Relaxed structures: amorphous Hf74Si18Mg8 oxide

A learned potential made each cell by melting and quenching, and DFT then relaxed it at 0 K.

A cell of the glass, with its volume free (Hf25Mg3O65Si6), relaxed in r2SCAN+rVV10:
99
Lattice="10.7829 0 0 0 10.7829 0 0 0 10.7829" pbc="T T T"
O 6.591 2.943 0.049
O 5.989 0.274 0.336
O 3.114 9.462 0.41
O 6.022 5.609 0.595
O 2.655 6.768 0.731
O 0.738 0.237 0.918
O 0.866 5.057 1.307
O 0.221 7.882 1.274
Si 3.42 8.074 1.345
O 8.855 1.998 1.354
O 2.241 2.647 1.351
O 5.013 7.846 1.357
Si 7.343 2.691 1.457
Hf 9.856 4.032 1.482
Hf 2.506 0.745 1.61
Hf 2.759 4.731 1.746
Si 5.98 0.268 1.938
Si 5.641 6.438 1.903
O 7.844 4.101 2.067
O 6.448 1.783 2.434
O 4.44 0.216 2.54
O 9.517 5.774 2.555
O 6.967 9.971 2.592
O 4.42 5.552 2.664
O 2.997 8.344 2.89
O 6.745 6.674 3.02
O 10.715 3.294 3.118
Hf 10.675 7.246 3.181
O 2.738 3.73 3.507
O 2.194 0.369 3.592
Hf 7.979 5.348 3.845
O 1.608 6.033 3.784
O 9.802 10.533 3.797
Mg 9.535 1.822 3.954
O 6.354 4.076 4.094
O 8.977 7.949 4.086
Hf 7.885 9.758 4.325
Hf 4.43 4.334 4.494
Hf 0.979 4.122 4.616
Hf 3.995 0.22 4.659
Hf 2.819 7.513 4.743
O 0.848 8.405 4.654
Hf 0.712 10.449 4.725
O 7.886 0.933 4.835
O 8.67 3.495 4.758
O 4.777 2.122 4.884
O 5.684 9.967 5.046
O 10.136 5.607 5.081
O 0.426 1.819 5.156
O 4.423 6.254 5.331
Hf 6.937 2.536 5.488
O 3.004 9.329 5.666
O 2.833 4.058 5.924
O 7.616 5.891 5.923
Mg 9.116 7.307 5.953
O 2.96 1.073 6.336
O 5.448 3.997 6.405
O 7.828 9.05 6.375
Hf 9.252 4.372 6.612
O 0.454 3.815 6.742
O 2.067 6.895 6.711
O 0.601 10.543 6.732
O 5.889 1.137 7.032
Hf 5.794 6.019 6.974
Hf 1.173 1.742 7.055
Hf 4.304 2.455 7.057
O 7.941 3.047 7.147
Hf 5.941 9.721 7.084
O 10.214 8.294 7.186
O 5.418 7.864 7.408
Hf 1.341 8.69 7.45
Hf 2.36 5.107 7.639
O 9.404 5.776 8.003
O 2.606 2.954 8.149
O 4.247 5.352 8.303
Hf 8.849 9.138 8.415
O 7.211 10.209 8.572
O 6.951 5.413 8.811
O 4.717 10.385 8.813
O 5.13 2.68 8.888
O 2.137 9.918 8.862
O 0.603 1.585 8.965
Si 8.434 6.025 9.282
O 0.955 7.777 9.277
Hf 6.437 1.173 9.376
O 1.413 4.914 9.388
O 8.235 7.616 9.442
O 8.359 1.554 9.455
O 9.983 10.03 9.728
Si 3.403 10.379 9.713
Hf 5.397 4.429 9.923
Hf 1.882 2.92 10.084
O 3.129 1.067 10.37
Hf 9.961 1.179 10.44
O 9.381 5.521 10.548
Hf 0.57 6.403 10.609
Mg 0.767 9.322 10.661
O 10.769 3.033 10.773
O 3.593 4.159 10.774

A cell of the glass, with its volume free (Hf25Mg3O65Si6), relaxed in r2SCAN+rVV10:
99
Lattice="10.7125 0 0 0 10.7125 0 0 0 10.7125" pbc="T T T"
Hf 9.392 6.13 0.238
O 1.684 8.42 0.161
Hf 5.695 6.526 0.43
O 7.316 10.447 0.441
O 10.188 9.765 0.524
O 9.536 1.57 0.65
O 4.027 7.678 0.678
O 1.683 2.558 1.018
O 2.213 5.286 1.003
O 6.589 8.094 1.473
Hf 0.374 0.891 1.589
O 5.546 2.733 1.637
Hf 8.533 9.513 1.69
O 9.079 7.618 1.759
O 10.49 5.58 1.93
Hf 3.576 1.772 2.087
O 5.177 5.546 2.124
O 7.85 5.278 2.158
O 2.321 0.277 2.479
Hf 1.259 4.304 2.534
Mg 3.513 6.728 2.724
Hf 6.462 4.053 2.808
O 0.042 2.491 2.92
Si 6.12 8.473 2.964
O 10.06 10.4 2.98
O 4.548 8.631 3.156
O 2.941 3.179 3.316
Hf 9.107 6.249 3.341
O 7.082 9.789 3.309
O 4.724 0.763 3.508
O 8.007 2.696 3.508
O 1.939 5.684 3.794
O 1.85 8.537 3.843
Si 9.557 2.96 3.893
O 6.804 7.386 4.028
O 10.097 4.535 4.124
Hf 3.275 9.975 4.111
O 9.495 8.001 4.425
O 5.623 4.035 4.593
O 4.191 6.509 4.603
Hf 0.228 9.48 4.587
Hf 6.367 0.707 4.878
O 1.757 0.102 5.134
Mg 3.804 3.341 5.089
O 8.041 5.465 5.145
O 8.369 10.617 5.287
O 9.878 2.555 5.44
Hf 5.892 5.92 5.426
Hf 7.813 8.661 5.488
Hf 2.389 6.402 5.648
O 5.982 9.745 5.778
O 4.511 1.635 5.936
O 3.546 9.519 6.208
Hf 9.535 4.61 6.319
O 7.106 1.697 6.429
O 1.188 8.135 6.414
O 3.179 4.647 6.457
O 10.603 10.492 6.481
O 0.507 5.701 6.575
O 6.511 7.468 6.627
Hf 9.132 1.146 6.711
O 3.875 6.984 7.045
O 8.96 8.249 7.044
Hf 1.802 10.041 7.12
O 6.004 4.995 7.287
Si 4.315 1.437 7.528
Hf 4.961 8.728 7.514
Mg 6.778 3.218 7.574
O 8.787 3.197 7.616
O 8.941 5.831 7.766
O 2.74 1.11 7.931
Hf 10.513 7.295 7.881
O 5.226 0.279 8.21
Hf 4.192 5.299 8.189
O 4.714 2.862 8.278
Hf 7.521 7.119 8.493
O 6.817 9.055 8.537
O 8.806 0.577 8.618
O 0.605 9.173 8.678
O 0.292 2.292 8.802
O 3.429 9.06 8.935
O 5.401 7.056 9.031
Hf 7.039 0.114 9.3
O 2.442 4.135 9.309
O 2.821 6.555 9.416
O 7.036 2.297 9.517
O 9.254 7.673 9.543
Hf 2.01 2.135 9.676
Hf 9.227 2.538 9.672
O 0.415 5.981 9.706
O 4.966 4.793 10.14
Si 3.087 8.038 10.143
Si 1.865 5.416 10.15
Si 0.706 9.548 10.245
O 7.442 6.122 10.276
O 1.401 0.303 10.442
Hf 5.35 2.913 10.351
O 9.239 4.227 10.526
O 3.873 1.659 10.694

A cell of the glass, with its volume free (Hf25Mg2O64Si6), relaxed in r2SCAN+rVV10:
97
Lattice="10.6043 0 0 0 10.6043 0 0 0 10.6043" pbc="T T T"
O 5.09 0.156 0.134
O 7.235 2.627 0.247
Hf 5.51 3.687 0.262
O 8.358 10.165 0.283
Hf 4.486 7.059 0.425
O 0.838 7.345 0.393
O 3.136 8.691 0.362
O 0.919 10.082 0.519
O 8.375 7.105 0.708
O 6.1 5.607 0.796
Si 1.593 8.651 0.933
O 6.006 8.479 1.057
O 9.499 4.912 1.202
O 10.412 2.176 1.531
Si 5.546 9.981 1.482
O 2.839 1.172 1.621
Hf 9.857 10.565 1.709
O 4.449 3.317 1.884
O 6.701 0.332 2.085
Hf 7.61 5.818 2.182
O 3.818 6.779 2.324
Hf 1.548 2.195 2.638
O 1.769 4.268 2.642
O 1.69 8.5 2.561
O 9.604 8.958 2.563
O 4.503 9.912 2.766
Hf 3.78 4.81 2.956
O 0.668 0.489 3.289
Mg 10.383 4.698 3.263
O 7.297 7.38 3.282
O 5.857 4.967 3.394
O 8.748 0.943 3.473
Si 7.171 0.744 3.561
O 8.422 4.472 3.551
Hf 3.372 8.384 3.656
Mg 0.182 8.294 3.877
O 6.334 2.076 4.036
O 2.995 2.243 4.267
Hf 4.399 0.861 4.362
O 0.299 2.913 4.433
O 10.25 6.477 4.408
O 6.495 10.252 4.587
Hf 6.895 4.014 4.76
O 4.609 7.339 4.841
O 3.401 4.712 4.944
Hf 10.226 0.928 4.971
O 3.189 10.032 5.005
Hf 6.628 7.691 5.051
O 2.079 7.753 5.092
O 0.098 9.596 5.424
Hf 1.873 3.326 5.691
O 7.081 5.89 5.689
O 1.289 5.277 5.936
Si 0.045 6.321 5.964
O 8.057 8.658 6.042
O 4.986 1.07 6.231
O 1.326 1.177 6.183
Hf 3.169 6.327 6.195
O 8.726 0.643 6.331
O 5.506 3.803 6.33
Hf 1.861 9.526 6.538
Hf 6.839 0 6.704
O 8.018 3.63 6.755
O 5.654 8.964 6.821
O 9.54 5.603 6.896
O 0.375 7.63 6.898
O 0.117 3.202 7.279
O 5.036 6.488 7.278
O 3.223 8.241 7.431
Hf 9.473 8.99 7.375
O 2.778 2.954 7.511
Si 9.382 4.102 7.491
Hf 6.704 5.269 7.619
Hf 4.833 2.535 7.683
Si 4.798 8.027 7.801
O 2.739 5.583 7.994
O 0.372 10.132 7.98
Hf 0.9 1.435 8.208
O 6.432 1.371 8.232
O 2.673 0.334 8.427
O 7.733 9.819 8.454
O 5.666 4.086 8.845
O 7.266 6.703 8.774
O 9.008 4.436 9.064
O 9.406 7.96 9.117
O 9.583 1.723 9.301
Hf 2.562 4.227 9.328
O 5.226 8.133 9.348
Hf 7.759 1.066 9.726
O 4.055 2.503 9.781
O 1.45 2.395 9.928
O 0.774 4.84 9.969
Hf 7.468 8.304 9.956
Hf 9.943 6.375 10.251
Hf 3.175 0.685 10.373
Hf 10.135 3.329 10.557
O 3.735 5.237 10.603

A cell of the glass, with its volume free (Hf25Mg3O65Si6), relaxed in r2SCAN+rVV10:
99
Lattice="10.5818 0 0 0 10.5818 0 0 0 10.5818" pbc="T T T"
O 10.157 2.696 0.012
O 8.603 7.614 0.166
O 6.89 0.155 0.353
O 2.539 3.522 0.565
Hf 4.571 8.835 0.57
O 9.302 5.125 0.793
O 3.857 6.948 0.757
O 4.685 2.02 0.92
O 0.6 7.931 1.132
O 9.767 10.358 1.143
Si 9.8 3.71 1.293
Hf 1.257 9.967 1.384
O 5.352 4.78 1.473
O 1.932 5.844 1.667
Hf 9.218 8.382 1.802
Si 6.578 0.1 1.944
Si 2.081 4.27 1.897
O 8.697 2.845 2.049
O 5.76 7.724 2.139
O 5.036 10.219 2.073
O 2.932 9.028 2.163
O 0.589 3.641 2.323
O 6.688 1.541 2.625
Hf 4.98 2.95 2.574
Hf 4.495 6.267 2.647
O 7.565 9.569 2.605
O 1.883 0.694 2.82
Mg 1.457 7.374 2.924
O 3.222 4.033 3.041
O 8.588 7.091 3.287
O 0.218 8.983 3.3
Hf 3.579 10.294 3.628
Mg 0.982 2.226 3.837
O 3.135 7.045 3.826
Hf 8.102 2.39 3.932
O 4.36 1.552 3.976
Hf 6.894 8.137 4.033
O 9.758 1.309 4.097
O 6.186 3.474 4.178
O 0.618 6.206 4.28
O 5.59 6.393 4.356
O 5.131 9.05 4.61
Hf 10.546 10.194 4.931
O 8.582 9.036 4.958
O 8.676 3.962 5.092
Mg 6.845 5.062 5.229
Hf 9.508 7.18 5.228
O 2.573 9.317 5.227
O 7.11 1.144 5.294
O 1.375 1.051 5.418
O 1.095 3.722 5.433
Si 1.234 5.395 5.551
Hf 4.057 7.484 5.551
Hf 5.359 2.16 5.776
O 7.611 6.801 5.842
O 3.719 3.301 6.06
O 2.687 5.896 6.129
O 0.219 8.434 6.21
O 3.838 0.701 6.444
O 10.537 5.676 6.563
O 9.682 0.032 6.703
O 6.039 4.012 6.711
Si 3.081 9.866 6.705
Hf 2.241 2.157 6.826
Hf 9.875 3.663 6.769
O 5.193 6.477 6.981
Hf 7.765 0.465 7.091
O 3.911 8.631 7.241
O 8.393 2.438 7.345
Hf 4.044 4.806 7.448
O 6.73 9.393 7.375
O 6.02 1.608 7.733
O 0.451 2.352 7.851
Hf 6.706 7.547 7.918
O 1.953 10.211 7.907
O 2.308 3.949 7.998
Hf 10.173 9.042 8.031
O 8.774 7.628 8.069
O 9.034 4.62 8.331
Hf 7.176 3.711 8.392
O 3.071 1.703 8.85
O 8.939 10.534 8.991
O 5.09 3.871 9.148
O 3.507 5.968 9.136
O 0.493 7.607 9.12
O 6.989 5.695 9.151
Si 2.68 0.045 9.425
Hf 1.409 3.101 9.582
Hf 9.484 6.197 9.608
Hf 5.222 1.736 9.683
O 5.659 7.793 9.728
O 0.798 5.174 9.827
O 4.339 10.45 9.754
O 7.242 2.447 9.958
Hf 5.226 5.751 10.217
O 2.538 9.048 10.242
Hf 1.946 6.793 10.31
O 1.504 0.713 10.391
Hf 8.742 1.082 10.54

A cell of the glass, with its volume free (Hf25Mg3O65Si6), relaxed in r2SCAN+rVV10:
99
Lattice="10.7816 0 0 0 10.7816 0 0 0 10.7816" pbc="T T T"
Hf 3.745 2.284 0.152
O 9.47 2.817 0.308
O 3.095 10.531 0.365
Hf 7.447 2.395 0.542
Hf 2.463 5.709 0.546
O 8.173 0.272 0.567
Hf 5.926 5.531 0.559
O 0.084 0.546 0.797
O 2.282 7.917 0.786
O 7.341 6.837 0.915
O 9.652 8.985 0.958
O 5.458 2.112 1.339
Si 9.523 10.552 1.339
Hf 10.655 3.923 1.608
O 4.153 6.179 1.601
Hf 9.115 7.044 1.622
O 2.355 2.211 1.653
Hf 1.85 0.266 1.88
O 1.674 4.795 2.154
O 9.398 5.204 2.218
O 6.053 4.586 2.408
O 7.9 2.489 2.587
O 3.431 9.665 2.706
Mg 2.143 8.161 2.776
O 9.285 10.762 2.937
O 0.822 9.725 2.969
O 0.107 2.556 3.126
Hf 5.992 2.64 3.4
O 8.742 8.048 3.439
O 4.034 3.503 3.53
Hf 4.52 5.496 3.47
Hf 2.158 2.96 3.745
O 0.459 7.34 3.681
O 2.52 0.881 3.789
O 5.148 0.749 3.863
Si 3.776 10.631 3.926
Hf 9.193 1.716 3.996
O 5.878 6.843 4.108
O 3.141 7.053 4.087
Hf 10.293 9.176 4.352
O 1.563 4.617 4.811
O 7.357 1.405 4.862
Hf 7.716 7.145 4.916
O 8.939 5.584 5.014
O 6.131 3.757 5.088
Hf 1.411 6.615 5.254
O 4.109 9.767 5.264
O 9.748 0.227 5.43
O 6.532 8.886 5.398
Hf 4.621 7.774 5.596
Hf 6.113 0.021 5.663
O 2.287 2.362 5.723
O 9.775 2.96 5.692
O 4.399 5.587 5.698
O 0.806 8.699 5.849
O 8.999 8.145 6.227
Si 5.679 4.777 6.25
O 6.943 5.768 6.533
Hf 0.917 3.624 6.554
O 4.874 1.268 6.712
O 2.82 7.369 6.665
Hf 8.8 4.723 6.756
O 0.303 5.593 6.796
Hf 9.244 1.386 7.039
O 7.319 0.327 7.409
O 7.856 2.978 7.365
O 2.536 10.557 7.382
O 5.293 7.919 7.451
O 0.511 1.741 7.559
Hf 1.834 8.803 7.626
Hf 2.833 1.658 7.672
O 5.245 4.094 7.659
Si 9.316 7.756 7.752
O 2.328 3.799 7.914
Hf 6.07 2.23 8.007
O 8.944 6.222 8.191
O 0.117 7.704 8.218
O 10.205 3.828 8.322
Mg 3.708 5.007 8.659
O 8.835 8.847 8.851
O 9.418 0.835 8.982
Hf 0.215 5.619 9.045
Si 5.141 8.01 9.037
O 4.349 2.003 9.064
O 3.612 8.626 9.271
O 2.141 6.151 9.353
Hf 7.646 10.4 9.415
Hf 0.097 2.221 9.614
O 1.306 9.402 9.622
O 6.735 1.407 9.7
O 2.012 1.766 9.723
O 5.097 6.506 9.671
O 6.158 9.105 9.653
Mg 10.477 8.501 10.069
O 6.831 4.036 10.433
O 0.801 4.207 10.537
Si 2.641 9.115 10.491
O 3.798 4.27 10.651
O 10.364 6.631 10.744

A cell of the glass, with its volume free (Hf25Mg2O66Si7), relaxed in r2SCAN+rVV10:
100
Lattice="10.93 0 0 0 10.93 0 0 0 10.93" pbc="T T T"
O 0.183 1.706 0
O 4.556 10.912 0.033
O 6.436 3.787 0.329
O 0.966 7.879 0.302
Hf 4.97 5.334 0.495
Hf 2.824 0.873 0.845
Hf 9.342 1.985 0.775
Hf 3.063 7.845 0.751
O 7.859 0.683 0.897
O 5.132 7.426 0.914
O 10.282 10.018 0.912
Si 8.788 5.304 1.068
O 10.102 6.203 1.339
O 3.016 6.087 1.478
Mg 5.904 0.603 1.571
O 7.368 5.865 1.641
O 2.624 9.801 1.552
O 8.841 3.78 1.665
O 6.596 9.725 2.032
O 4.125 1.592 2.136
Hf 8.666 10.17 2.129
Hf 6.591 7.784 2.294
O 8.588 8.105 2.29
O 2.168 3.757 2.446
O 5.016 4.691 2.434
O 1.598 1.123 2.463
Hf 6.776 3.881 2.544
O 9.778 1.026 2.559
O 1.561 7.95 2.973
O 6.85 1.895 3.105
Si 2.513 9.247 3.117
Hf 10.427 7.38 3.18
Hf 2.376 5.481 3.343
O 4.011 8.613 3.268
O 10.296 9.499 3.571
Hf 2.806 2.38 3.66
O 0.502 5.783 3.782
Hf 0.252 0.472 3.866
O 7.505 4.595 4.183
O 6.15 7.533 4.194
O 2.157 10.332 4.242
O 8.036 10.686 4.152
Si 7.765 1.34 4.357
O 9.08 2.256 4.698
Si 4.655 7.926 4.667
O 1.022 2.101 4.841
O 2.977 4.131 4.832
O 3.733 6.57 4.823
O 9.328 7.411 4.917
O 3.847 1.322 5.281
Hf 9.155 9.455 5.478
O 6.892 1.651 5.721
O 4.601 9.096 5.748
O 9.707 4.677 5.827
O 10.692 10.642 5.819
Hf 7.732 3.685 5.902
O 5.641 3.86 5.935
Hf 10.707 3.032 6.162
Hf 3.172 10.44 6.182
Hf 4.09 5.09 6.29
O 2.015 8.826 6.44
Hf 5.077 2.037 6.735
Hf 9.085 6.401 6.841
O 8.025 10.341 6.9
O 9.118 2.466 7.15
O 5.269 6.448 7.142
O 9.841 8.418 7.151
O 3.744 3.304 7.523
O 7.723 4.872 7.533
O 1.805 0.222 7.569
O 4.607 0.209 7.642
Hf 0.643 9.397 7.641
O 2.68 5.556 7.737
O 0.807 2.898 7.952
O 7.618 7.414 7.97
Hf 8.19 1.009 8.156
O 10.229 5.84 8.237
O 6.512 2.381 8.272
Si 6.099 6.968 8.415
Mg 8.485 9.106 8.548
O 9.983 0.091 8.577
O 1.071 7.615 8.623
Si 2.211 6.544 8.918
Hf 2.522 3.69 9.046
O 5.485 8.365 8.997
Hf 0.694 1.161 9.088
Hf 5.36 10.259 9.273
Hf 7.31 3.961 9.401
O 7.254 10.546 9.381
O 6.124 5.8 9.593
O 8.613 2.447 9.818
O 1.406 5.387 9.849
O 3.355 7.201 9.834
O 1.106 10.066 9.801
O 2.525 1.833 9.948
O 9.821 8.377 9.897
Hf 10.577 6.447 10.05
O 3.836 4.237 10.327
O 8.84 5.226 10.366
Si 0.088 9.178 10.735
